Relaxed crystal structures

Ag2ZnCoS3 (P63/mmc), relaxed in r2SCAN+rVV10:
{"group": "P6_3/mmc", "cell": {"a": 3.83, "c": 18.694}, "sites": [["Ag", "4e", 0, 0, 0.1487], ["Zn", "2a", 0, 0, 0], ["Co", "2c", "1/3", "2/3", 0.25], ["S", "2d", "1/3", "2/3", 0.75], ["S", "4f", "1/3", "2/3", 0.0717]]}

Ag2ZnCoS3 (Cc), relaxed in r2SCAN+rVV10:
{"group": "Cc", "cell": {"a": 12.483, "b": 6.786, "c": 6.367, "beta": 90.89}, "sites": [["Zn", "4a", 0.333, 0.337, 0], ["Co", "4a", 0.6626, 0.3321, -0.0034], ["Ag", "4a", 0.1018, 0.3796, 0.0806], ["Ag", "4a", 0.8829, 0.3994, 0.0936], ["S", "4a", -0.0006, 0.3054, 0.4321], ["S", "4a", 0.3, 0.3561, 0.3579], ["S", "4a", 0.6921, 0.3664, 0.3498]]}

AgCoS2 (R-3m), relaxed in r2SCAN+rVV10:
{"group": "R-3m", "cell": {"a": 3.329, "c": 21.164}, "sites": [["Ag", "3a", 0, 0, 0], ["Co", "3b", 0, 0, 0.5], ["S", "6c", 0, 0, 0.1122]]}

Ag2ZnCoS3 (Pm), relaxed in r2SCAN+rVV10:
{"group": "Pm", "cell": {"a": 5.733, "b": 3.44, "c": 63.242, "beta": 88.24}, "sites": [["S", "1a", 0, 0, 0], ["S", "1b", 0.5013, 0.5, -0.0005], ["Co", "1a", 0.3321, 0, 0.0176], ["Co", "1b", 0.8319, 0.5, 0.0179], ["S", "1a", 0.6608, 0, 0.0359], ["S", "1b", 0.1623, 0.5, 0.0357], ["Ag", "1a", 0.6355, 0, 0.0734], ["Ag", "1b", 0.1442, 0.5, 0.0732], ["S", "1a", 0.6202, 0, 0.1109], ["S", "1b", 0.1207, 0.5, 0.1108], ["Co", "1a", -0.0489, 0, 0.1288], ["Co", "1b", 0.4509, 0.5, 0.1289], ["S", "1a", 0.2815, 0, 0.1468], ["S", "1b", 0.7818, 0.5, 0.1468], ["Ag", "1a", 0.2629, 0, 0.1843], ["Ag", "1b", 0.7641, 0.5, 0.1843], ["S", "1a", 0.2454, 0, 0.2219], ["S", "1b", 0.7454, 0.5, 0.2219], ["Co", "1a", 0.576, 0, 0.2398], ["Co", "1b", 0.076, 0.5, 0.2399], ["S", "1a", -0.0934, 0, 0.2578], ["S", "1b", 0.4066, 0.5, 0.2578], ["Ag", "1a", -0.1114, 0, 0.2954], ["Ag", "1b", 0.3884, 0.5, 0.2954], ["S", "1a", -0.1296, 0, 0.3329], ["S", "1b", 0.3704, 0.5, 0.3329], ["Co", "1a", 0.201, 0, 0.3509], ["Co", "1b", 0.701, 0.5, 0.3509], ["S", "1a", 0.5317, 0, 0.3689], ["S", "1b", 0.0316, 0.5, 0.3688], ["Ag", "1a", 0.5154, 0, 0.4064], ["Ag", "1b", 0.0121, 0.5, 0.4064], ["S", "1a", 0.4972, 0, 0.4439], ["S", "1b", -0.0045, 0.5, 0.4439], ["Co", "1a", -0.1727, 0, 0.4619], ["Co", "1b", 0.3267, 0.5, 0.4618], ["S", "1a", 0.1585, 0, 0.4795], ["S", "1b", 0.6536, 0.5, 0.4807], ["Ag", "1a", 0.1733, 0, 0.5177], ["Ag", "1a", 0.6724, 0, 0.5139], ["Ag", "1b", 0.423, 0.5, 0.5432], ["Ag", "1b", 0.9066, 0.5, 0.5429], ["Ag", "1a", 0.1573, 0, 0.5695], ["Ag", "1a", 0.6564, 0, 0.5705], ["Ag", "1b", 0.3951, 0.5, 0.5973], ["Ag", "1b", 0.9016, 0.5, 0.5973], ["Ag", "1a", 0.1503, 0, 0.6253], ["Ag", "1a", 0.6305, 0, 0.6239], ["Zn", "1b", 0.6461, 0.5, 0.6576], ["S", "1a", 0.9126, 0, 0.659], ["Zn", "1a", 0.1348, 0, 0.6887], ["S", "1b", 0.3996, 0.5, 0.6873], ["Zn", "1b", 0.6224, 0.5, 0.7173], ["S", "1a", 0.8883, 0, 0.718], ["Zn", "1a", 0.1126, 0, 0.7478], ["S", "1b", 0.3794, 0.5, 0.7473], ["Zn", "1b", 0.6018, 0.5, 0.7772], ["S", "1a", 0.8684, 0, 0.7774], ["Zn", "1a", 0.0922, 0, 0.8072], ["S", "1b", 0.3589, 0.5, 0.8071], ["Zn", "1b", 0.5816, 0.5, 0.837], ["S", "1a", 0.8483, 0, 0.837], ["Zn", "1a", 0.0729, 0, 0.8667], ["S", "1b", 0.3388, 0.5, 0.8669], ["Zn", "1b", 0.5613, 0.5, 0.897], ["S", "1a", 0.8258, 0, 0.8963], ["Zn", "1a", 0.0564, 0, 0.9251], ["S", "1b", 0.3204, 0.5, 0.9265], ["Ag", "1a", -0.1157, 0, 0.9628], ["Ag", "1b", 0.4811, 0.5, 0.9616]]}

Ag2ZnCoS3 (Pm), relaxed in r2SCAN+rVV10:
{"group": "Pm", "cell": {"a": 5.77, "b": 3.462, "c": 61, "beta": 89.52}, "sites": [["Zn", "1b", 0.5, 0.5, -0.005], ["S", "1a", 0.729, 0, 0.0044], ["Zn", "1a", -0.0314, 0, 0.0342], ["S", "1b", 0.2295, 0.5, 0.0289], ["Zn", "1b", 0.4619, 0.5, 0.0604], ["S", "1a", 0.7223, 0, 0.0637], ["Zn", "1a", -0.0403, 0, 0.094], ["S", "1b", 0.2233, 0.5, 0.0918], ["Zn", "1b", 0.4555, 0.5, 0.1227], ["S", "1a", 0.7193, 0, 0.1244], ["Zn", "1a", -0.0474, 0, 0.1553], ["S", "1b", 0.2167, 0.5, 0.1536], ["Zn", "1b", 0.4518, 0.5, 0.1839], ["S", "1a", 0.715, 0, 0.1861], ["Zn", "1a", -0.0519, 0, 0.2175], ["S", "1b", 0.209, 0.5, 0.2142], ["Zn", "1b", 0.4501, 0.5, 0.2437], ["S", "1a", 0.7101, 0, 0.249], ["Zn", "1a", -0.0253, 0, 0.2829], ["S", "1b", 0.2053, 0.5, 0.2735], ["Ag", "1a", 0.5198, 0, 0.2911], ["S", "1a", -0.0293, 0, 0.3224], ["S", "1b", 0.4822, 0.5, 0.3238], ["Co", "1a", 0.6416, 0, 0.3427], ["Co", "1b", 0.138, 0.5, 0.3412], ["S", "1a", 0.2985, 0, 0.36], ["S", "1b", 0.8055, 0.5, 0.3607], ["Ag", "1a", 0.2893, 0, 0.399], ["Ag", "1b", 0.8181, 0.5, 0.3994], ["S", "1a", 0.3044, 0, 0.438], ["S", "1b", 0.8063, 0.5, 0.4382], ["Co", "1a", -0.0324, 0, 0.4567], ["Co", "1b", 0.4669, 0.5, 0.4565], ["S", "1a", 0.6283, 0, 0.4751], ["S", "1b", 0.1299, 0.5, 0.4752], ["Ag", "1a", 0.6239, 0, 0.514], ["Ag", "1b", 0.1375, 0.5, 0.514], ["S", "1a", 0.6306, 0, 0.5528], ["S", "1b", 0.1338, 0.5, 0.5529], ["Co", "1a", 0.2942, 0, 0.5715], ["Co", "1b", 0.7944, 0.5, 0.5712], ["S", "1a", -0.0457, 0, 0.5894], ["S", "1b", 0.4615, 0.5, 0.5907], ["Ag", "1a", -0.0687, 0, 0.6291], ["Ag", "1a", 0.4323, 0, 0.6249], ["Ag", "1b", 0.1881, 0.5, 0.6547], ["Ag", "1b", 0.6705, 0.5, 0.655], ["Ag", "1a", -0.0706, 0, 0.6817], ["Ag", "1a", 0.4239, 0, 0.6831], ["Ag", "1b", 0.1722, 0.5, 0.711], ["Ag", "1b", 0.6776, 0.5, 0.7096], ["Ag", "1a", -0.0863, 0, 0.738], ["Ag", "1a", 0.4312, 0, 0.7377], ["Ag", "1b", 0.1716, 0.5, 0.7637], ["Ag", "1b", 0.6706, 0.5, 0.7678], ["S", "1a", 0.6939, 0, 0.802], ["S", "1b", 0.1867, 0.5, 0.8033], ["Co", "1a", 0.0233, 0, 0.8216], ["Co", "1b", 0.5234, 0.5, 0.8212], ["S", "1a", 0.3601, 0, 0.8397], ["S", "1b", 0.856, 0.5, 0.84], ["Ag", "1a", 0.366, 0, 0.8785], ["Ag", "1b", 0.833, 0.5, 0.8789], ["S", "1a", 0.3445, 0, 0.9173], ["S", "1b", 0.8371, 0.5, 0.9179], ["Co", "1a", 0.6734, 0, 0.9367], ["Co", "1b", 0.1774, 0.5, 0.9353], ["S", "1a", 0.0146, 0, 0.9542], ["S", "1b", 0.5029, 0.5, 0.9555], ["Ag", "1b", 0.0465, 0.5, 0.9869]]}

Ag2ZnCoS3 (Pm), relaxed in r2SCAN+rVV10:
{"group": "Pm", "cell": {"a": 5.748, "b": 3.448, "c": 61.934, "beta": 90.8}, "sites": [["Zn", "1b", 0.47, 0.5, 0.001], ["S", "1a", 0.7425, 0, 0.0051], ["Zn", "1a", 0.9817, 0, 0.036], ["S", "1b", 0.2475, 0.5, 0.0341], ["Zn", "1b", 0.4831, 0.5, 0.0648], ["S", "1a", 0.7484, 0, 0.0658], ["Zn", "1a", 0.9879, 0, 0.0962], ["S", "1b", 0.2533, 0.5, 0.0953], ["Zn", "1b", 0.4923, 0.5, 0.1256], ["S", "1a", 0.7581, 0, 0.1265], ["Zn", "1a", 0.996, 0, 0.1572], ["S", "1b", 0.2613, 0.5, 0.1559], ["Zn", "1b", 0.5026, 0.5, 0.1858], ["S", "1a", 0.7679, 0, 0.1877], ["Zn", "1a", 1.0062, 0, 0.2189], ["S", "1b", 0.268, 0.5, 0.2157], ["Zn", "1b", 0.5156, 0.5, 0.2448], ["S", "1a", 0.778, 0, 0.25], ["Zn", "1a", 1.0497, 0, 0.2838], ["S", "1b", 0.2786, 0.5, 0.2743], ["Ag", "1a", 0.5966, 0, 0.2917], ["S", "1a", 1.0552, 0, 0.3227], ["S", "1b", 0.5669, 0.5, 0.324], ["Co", "1a", 0.7307, 0, 0.3427], ["Co", "1b", 0.2268, 0.5, 0.3412], ["S", "1a", 0.3917, 0, 0.3598], ["S", "1b", 0.8987, 0.5, 0.3605], ["Ag", "1a", 0.3933, 0, 0.3983], ["Ag", "1b", 0.9189, 0.5, 0.3986], ["S", "1a", 0.4164, 0, 0.4367], ["S", "1b", 0.9179, 0.5, 0.4368], ["Co", "1a", 1.0836, 0, 0.4551], ["Co", "1b", 0.583, 0.5, 0.455], ["S", "1a", 0.7489, 0, 0.4733], ["S", "1b", 0.2499, 0.5, 0.4734], ["Ag", "1a", 0.7582, 0, 0.5117], ["Ag", "1b", 0.2623, 0.5, 0.5117], ["S", "1a", 0.771, 0, 0.55], ["S", "1b", 0.2713, 0.5, 0.55], ["Co", "1a", 0.4374, 0, 0.5683], ["Co", "1b", 0.9373, 0.5, 0.5683], ["S", "1a", 0.1034, 0, 0.5866], ["S", "1b", 0.6036, 0.5, 0.5866], ["Ag", "1a", 0.1134, 0, 0.6249], ["Ag", "1b", 0.6151, 0.5, 0.6249], ["S", "1a", 0.1249, 0, 0.6632], ["S", "1b", 0.6252, 0.5, 0.6632], ["Co", "1a", 0.7913, 0, 0.6815], ["Co", "1b", 0.2911, 0.5, 0.6815], ["S", "1a", 0.4571, 0, 0.6998], ["S", "1b", 0.9576, 0.5, 0.6998], ["Ag", "1a", 0.4636, 0, 0.7381], ["Ag", "1b", 0.9729, 0.5, 0.7381], ["S", "1a", 0.4779, 0, 0.7764], ["S", "1b", 0.9808, 0.5, 0.7765], ["Co", "1a", 0.1455, 0, 0.7948], ["Co", "1b", 0.6458, 0.5, 0.7945], ["S", "1a", 0.8105, 0, 0.8125], ["S", "1b", 0.3166, 0.5, 0.8139], ["Ag", "1a", 0.7971, 0, 0.8516], ["Ag", "1a", 0.2974, 0, 0.8481], ["Ag", "1b", 0.0563, 0.5, 0.8778], ["Ag", "1b", 0.5457, 0.5, 0.8779], ["Ag", "1a", 0.8066, 0, 0.9051], ["Ag", "1a", 0.3043, 0, 0.9054], ["Ag", "1b", 0.0651, 0.5, 0.9335], ["Ag", "1b", 0.5552, 0.5, 0.9328], ["Ag", "1a", 0.8056, 0, 0.9591], ["Ag", "1a", 0.3245, 0, 0.9632], ["Ag", "1b", 0.0499, 0.5, 0.9864]]}

Ag2ZnCoS3 (Pm), relaxed in r2SCAN+rVV10:
{"group": "Pm", "cell": {"a": 5.73, "b": 3.451, "c": 68.301, "beta": 89.38}, "sites": [["Zn", "1a", 0, 0, 0], ["S", "1b", 0.2662, 0.5, 0.0009], ["Zn", "1b", 0.4941, 0.5, 0.0286], ["S", "1a", 0.7576, 0, 0.0271], ["Zn", "1a", -0.0126, 0, 0.055], ["S", "1b", 0.2528, 0.5, 0.0555], ["Zn", "1b", 0.484, 0.5, 0.0833], ["S", "1a", 0.7499, 0, 0.0826], ["Zn", "1a", -0.0203, 0, 0.1104], ["S", "1b", 0.2456, 0.5, 0.1105], ["Zn", "1b", 0.4759, 0.5, 0.1384], ["S", "1a", 0.7418, 0, 0.1378], ["Zn", "1a", -0.0278, 0, 0.1656], ["S", "1b", 0.2381, 0.5, 0.1657], ["Zn", "1b", 0.4678, 0.5, 0.1937], ["S", "1a", 0.7337, 0, 0.1929], ["Zn", "1a", -0.035, 0, 0.2205], ["S", "1b", 0.2304, 0.5, 0.2211], ["Zn", "1b", 0.4592, 0.5, 0.2493], ["S", "1a", 0.7249, 0, 0.2477], ["Zn", "1a", 0.9387, 0, 0.2762], ["S", "1b", 0.2198, 0.5, 0.2768], ["Co", "1b", 0.406, 0.5, 0.3075], ["S", "1a", 0.6513, 0, 0.3009], ["S", "1a", 0.1688, 0, 0.3133], ["S", "1b", 0.5285, 0.5, 0.3396], ["S", "1a", 0.0528, 0, 0.3424], ["Co", "1a", 0.6948, 0, 0.356], ["Co", "1b", 0.2065, 0.5, 0.3582], ["S", "1a", 0.3709, 0, 0.3742], ["S", "1b", 0.8536, 0.5, 0.3736], ["Ag", "1a", 0.3868, 0, 0.4089], ["Ag", "1b", 0.848, 0.5, 0.4085], ["S", "1a", 0.3703, 0, 0.4435], ["S", "1b", 0.8685, 0.5, 0.4432], ["Co", "1a", 0.0298, 0, 0.4599], ["Co", "1b", 0.5306, 0.5, 0.4601], ["S", "1a", 0.6918, 0, 0.4766], ["S", "1b", 0.1905, 0.5, 0.4766], ["Ag", "1a", 0.6943, 0, 0.5114], ["Ag", "1b", 0.1898, 0.5, 0.5113], ["S", "1a", 0.6932, 0, 0.5461], ["S", "1b", 0.193, 0.5, 0.5461], ["Co", "1a", 0.3539, 0, 0.5627], ["Co", "1b", 0.854, 0.5, 0.5627], ["S", "1a", 0.0149, 0, 0.5793], ["S", "1b", 0.5148, 0.5, 0.5793], ["Ag", "1a", 0.0159, 0, 0.6141], ["Ag", "1b", 0.5158, 0.5, 0.6141], ["S", "1a", 0.017, 0, 0.6488], ["S", "1b", 0.5171, 0.5, 0.6488], ["Co", "1a", 0.678, 0, 0.6654], ["Co", "1b", 0.178, 0.5, 0.6654], ["S", "1a", 0.3387, 0, 0.682], ["S", "1b", 0.839, 0.5, 0.682], ["Ag", "1a", 0.3325, 0, 0.7168], ["Ag", "1b", 0.8389, 0.5, 0.7168], ["S", "1a", 0.3276, 0, 0.7515], ["S", "1b", 0.83, 0.5, 0.7515], ["Co", "1a", 0.6633, 0, 0.768], ["Co", "1b", 0.1637, 0.5, 0.7682], ["S", "1a", -0.0063, 0, 0.7855], ["S", "1b", 0.4997, 0.5, 0.7844], ["Ag", "1b", 0.5167, 0.5, 0.8198], ["Ag", "1b", 0.0167, 0.5, 0.8163], ["Ag", "1a", 0.2555, 0, 0.8433], ["Ag", "1a", 0.7717, 0, 0.8433], ["Ag", "1b", 0.511, 0.5, 0.8676], ["Ag", "1b", 0.0103, 0.5, 0.8689], ["Ag", "1a", 0.2602, 0, 0.8934], ["Ag", "1a", 0.7543, 0, 0.8937], ["Ag", "1b", 0.5031, 0.5, 0.919], ["Ag", "1b", 0.0046, 0.5, 0.9185], ["Ag", "1a", 0.252, 0, 0.944], ["Ag", "1a", 0.749, 0, 0.9441], ["Ag", "1b", 0.5081, 0.5, 0.9699], ["Ag", "1b", 0.9886, 0.5, 0.9686]]}

Ag2ZnCoS3 (P1), relaxed in r2SCAN+rVV10:
{"group": "P1", "cell": {"a": 5.487, "b": 5.499, "c": 38.516, "alpha": 91.1, "beta": 90.29, "gamma": 89.95}, "sites": [["Co", "1a", 0, 0, 0], ["Co", "1a", 0.4904, 0.4999, 0], ["S", "1a", 0.6112, 0.888, 0.0121], ["S", "1a", 0.8807, 0.3891, 0.0129], ["S", "1a", 0.1131, 0.6208, 0.9833], ["S", "1a", 0.3778, 0.1237, 0.9831], ["Co", "1a", -0.0042, 0.5075, 0.0704], ["Co", "1a", 0.499, 0.0076, 0.0703], ["S", "1a", 0.385, 0.3961, 0.0555], ["S", "1a", 0.1093, 0.896, 0.0554], ["S", "1a", 0.8868, 0.1214, 0.0863], ["S", "1a", 0.6094, 0.6217, 0.0864], ["Co", "1a", -0.001, 0.0206, 0.1423], ["Co", "1a", 0.5009, 0.5208, 0.1423], ["S", "1a", 0.6104, 0.9118, 0.1581], ["S", "1a", 0.8908, 0.4119, 0.1582], ["S", "1a", 0.1093, 0.6279, 0.1264], ["S", "1a", 0.3896, 0.1279, 0.1264], ["Co", "1a", 0.0056, 0.5302, 0.2138], ["Co", "1a", 0.4989, 0.0304, 0.2139], ["S", "1a", 0.3915, 0.416, 0.1977], ["S", "1a", 0.1117, 0.9159, 0.1979], ["S", "1a", 0.8912, 0.1396, 0.2295], ["S", "1a", 0.6136, 0.6399, 0.2294], ["Co", "1a", -0.0106, 0.0389, 0.2843], ["Co", "1a", 0.5169, 0.5425, 0.2837], ["S", "1a", 0.615, 0.9253, 0.3004], ["S", "1a", 0.8931, 0.421, 0.3011], ["S", "1a", 0.1201, 0.6438, 0.2692], ["S", "1a", 0.3875, 0.1479, 0.27], ["S", "1a", 0.503, 0.4655, 0.3418], ["S", "1a", 0.0682, 0.9325, 0.3403], ["Zn", "1a", 0.7505, 0.7492, 0.3711], ["Zn", "1a", 0.2338, 0.2387, 0.3729], ["S", "1a", -0.0001, 0.5003, 0.4074], ["S", "1a", 0.507, 1, 0.4071], ["Zn", "1a", 0.2594, 0.7511, 0.4398], ["Zn", "1a", 0.7557, 0.2521, 0.4405], ["S", "1a", 0.5073, 0.5069, 0.4751], ["S", "1a", 0.0093, 1.0059, 0.4748], ["Zn", "1a", 0.7599, 0.7614, 0.5078], ["Zn", "1a", 0.2586, 0.2607, 0.5079], ["S", "1a", 0.0103, 0.5157, 0.5427], ["S", "1a", 0.5107, 1.0158, 0.5426], ["Zn", "1a", 0.2618, 0.7702, 0.5755], ["Zn", "1a", 0.7615, 0.2702, 0.5755], ["S", "1a", 0.5129, 0.525, 0.6104], ["S", "1a", 0.0128, 1.0247, 0.6104], ["Zn", "1a", 0.767, 0.7768, 0.6457], ["Zn", "1a", 0.2649, 0.2786, 0.6457], ["Ag", "1a", 0.0165, 0.0356, 0.6957], ["Ag", "1a", 0.5159, 0.0334, 0.6952], ["Ag", "1a", 0.0182, 0.5356, 0.6952], ["Ag", "1a", 0.5179, 0.5332, 0.6956], ["Ag", "1a", 0.269, 0.2919, 0.752], ["Ag", "1a", 0.769, 0.292, 0.7527], ["Ag", "1a", 0.2693, 0.792, 0.7529], ["Ag", "1a", 0.7691, 0.7919, 0.7517], ["Ag", "1a", 0.0209, 0.049, 0.8084], ["Ag", "1a", 0.5215, 0.0495, 0.809], ["Ag", "1a", 0.0203, 0.5495, 0.809], ["Ag", "1a", 0.5213, 0.5495, 0.8084], ["Ag", "1a", 0.2738, 0.3075, 0.8668], ["Ag", "1a", 0.7736, 0.3062, 0.8638], ["Ag", "1a", 0.2724, 0.8065, 0.8637], ["Ag", "1a", 0.7718, 0.8076, 0.8673], ["Ag", "1a", 0.0681, 0.0186, 0.923], ["Ag", "1a", 0.5763, 0.1146, 0.9229], ["Ag", "1a", -0.0255, 0.5154, 0.9222], ["Ag", "1a", 0.4815, 0.6134, 0.9236]]}

Ag2ZnCoS3 (C2), relaxed in r2SCAN+rVV10:
{"group": "I2", "cell": {"a": 3.965, "b": 17.62, "c": 3.95, "beta": 91.95}, "sites": [["S", "2a", 0, 0, 0], ["Zn", "2b", 0, 0.5721, 0.5], ["S", "2a", 0, 0.6433, 0], ["Co", "2b", 0, 0.9328, 0.5], ["S", "2a", 0, 0.3678, 0], ["Ag", "4c", 0.2404, 0.2559, 0.2606]]}

Ag2Zn2S3 (F222), relaxed in r2SCAN+rVV10:
{"group": "F222", "cell": {"a": 5.515, "b": 5.733, "c": 17.91}, "sites": [["Ag", "8f", 0, 0.2386, 0], ["Zn", "8g", 0, 0, 0.3205], ["S", "4c", 0.25, 0.25, 0.25], ["S", "8h", 0.25, 0.25, 0.6102]]}

Ag2ZnCoS3 (Cc), relaxed in HSE06+D3:
{"group": "Cc", "cell": {"a": 12.475, "b": 6.794, "c": 6.349, "beta": 90.1}, "sites": [["Zn", "4a", 0.333, 0.3393, 0], ["Co", "4a", 0.6591, 0.332, -0.0036], ["Ag", "4a", 0.0988, 0.3787, 0.0759], ["Ag", "4a", 0.8797, 0.3982, 0.0922], ["S", "4a", -0.0033, 0.31, 0.4281], ["S", "4a", 0.2995, 0.3565, 0.3578], ["S", "4a", 0.692, 0.3639, 0.3519]]}

Ag2ZnCoS3 (Ima2), relaxed in r2SCAN+rVV10:
{"group": "Ima2", "cell": {"a": 93.698, "b": 3.501, "c": 6.065}, "sites": [["Ag", "4a", 0, 0, 0], ["Ag", "4b", 0.25, 0.2479, 0.1888], ["Ag", "8c", 0.1436, 0.0028, -0.0003], ["Ag", "8c", 0.2169, 0.2447, 0.6878], ["Ag", "8c", 0.2334, 0.7501, 0.9384], ["Zn", "8c", 0.0356, 0, 0.6667], ["Zn", "8c", 0.0705, 0, 0.3334], ["Co", "8c", 0.1067, 0, 0.6667], ["Co", "8c", 0.1805, 0.002, 0.3326], ["S", "8c", 0.0251, 0, 0], ["S", "8c", 0.06, 0, 0.6667], ["S", "8c", 0.0949, 0, 0.3334], ["S", "8c", 0.1184, 0.0002, 0], ["S", "8c", 0.1688, 0.5, 0.4993], ["S", "8c", 0.1923, 0.0047, 0.6647]]}
